Relaxed point defects in Cd2ZnSe2S (Cmc21)

Each is one defect in a periodic cell, named by the atoms that it adds and removes. Nearby atoms may have rearranged, and its site needn't be the most stable one. Unless it was free, the lattice is the bulk crystal's, which may come from another functional.

One interstitial Mn atom (Cd24MnS12Se24Zn12, net moment 4.8 μB), relaxed in r2SCAN+rVV10 with the lattice free:
73
Lattice="-12.5401 -0.0195 -0.0068 0.0074 -0.026 13.5001 -18.7822 10.6889 20.2194" pbc="T T T"
Se -14.481 1.283 4.083
Se -10.584 1.269 4.094
S -6.303 1.073 4.292
Zn -6.277 1.066 6.639
Cd -14.56 1.23 6.727
Cd -10.577 1.207 6.728
Se -8.256 2.215 7.494
Se -4.331 2.317 7.463
S -12.561 2.47 7.682
Zn -12.59 2.398 10.002
Cd -8.235 2.184 10.133
Cd -4.259 2.33 10.113
Se -20.689 4.771 10.627
Se -14.53 1.176 10.846
Se -10.593 1.285 10.9
S -12.656 4.527 10.895
Se -16.85 4.822 10.928
S -6.206 0.967 11.042
Zn -12.613 4.612 13.221
Cd -20.667 4.787 13.264
Zn -6.243 1.058 13.379
Se -10.545 5.95 13.408
Cd -14.526 1.238 13.492
Cd -10.528 1.272 13.551
Cd -16.786 4.829 13.585
Se -8.181 2.324 14.234
Se -4.305 2.286 14.24
Se -14.445 5.871 14.233
S -12.551 2.58 14.422
S -18.831 6.092 14.438
Cd -10.376 4.443 15.647
Zn -12.516 2.531 16.82
Zn -18.778 6.08 16.797
Cd -4.273 2.29 16.888
Cd -8.282 2.423 16.934
Cd -14.473 5.915 16.886
Se -16.801 4.836 17.54
Se -23.123 8.184 17.551
Se -27.022 8.432 17.571
S -18.765 8.185 17.775
Se -20.606 4.872 17.898
S -12.621 4.575 17.983
Mn -10.481 5.691 18.064
Zn -18.761 8.216 20.11
Cd -16.799 4.798 20.176
Cd -27.077 8.406 20.213
Cd -23.072 8.4 20.225
Zn -12.63 4.582 20.321
Cd -20.688 4.759 20.567
Se -20.734 9.419 20.913
Se -10.58 5.839 20.98
Se -14.544 5.901 21
Se -16.839 9.467 20.986
S -25.076 9.681 21.111
S -18.687 6.157 21.197
Zn -25.076 9.689 23.449
Zn -18.709 6.071 23.524
Cd -14.602 5.909 23.627
Cd -16.789 9.422 23.641
Cd -20.728 9.46 23.553
Cd -10.555 5.883 23.848
Se -23.09 8.5 24.203
Se -26.986 8.419 24.345
S -18.792 8.148 24.56
Zn -18.795 8.165 26.906
Cd -23.044 8.53 26.869
Cd -27.021 8.367 26.993
Se -20.733 9.415 27.734
Se -16.827 9.384 27.714
S -25.036 9.666 27.913
Zn -25.001 9.542 30.267
Cd -20.839 9.326 30.391
Cd -16.794 9.474 30.355
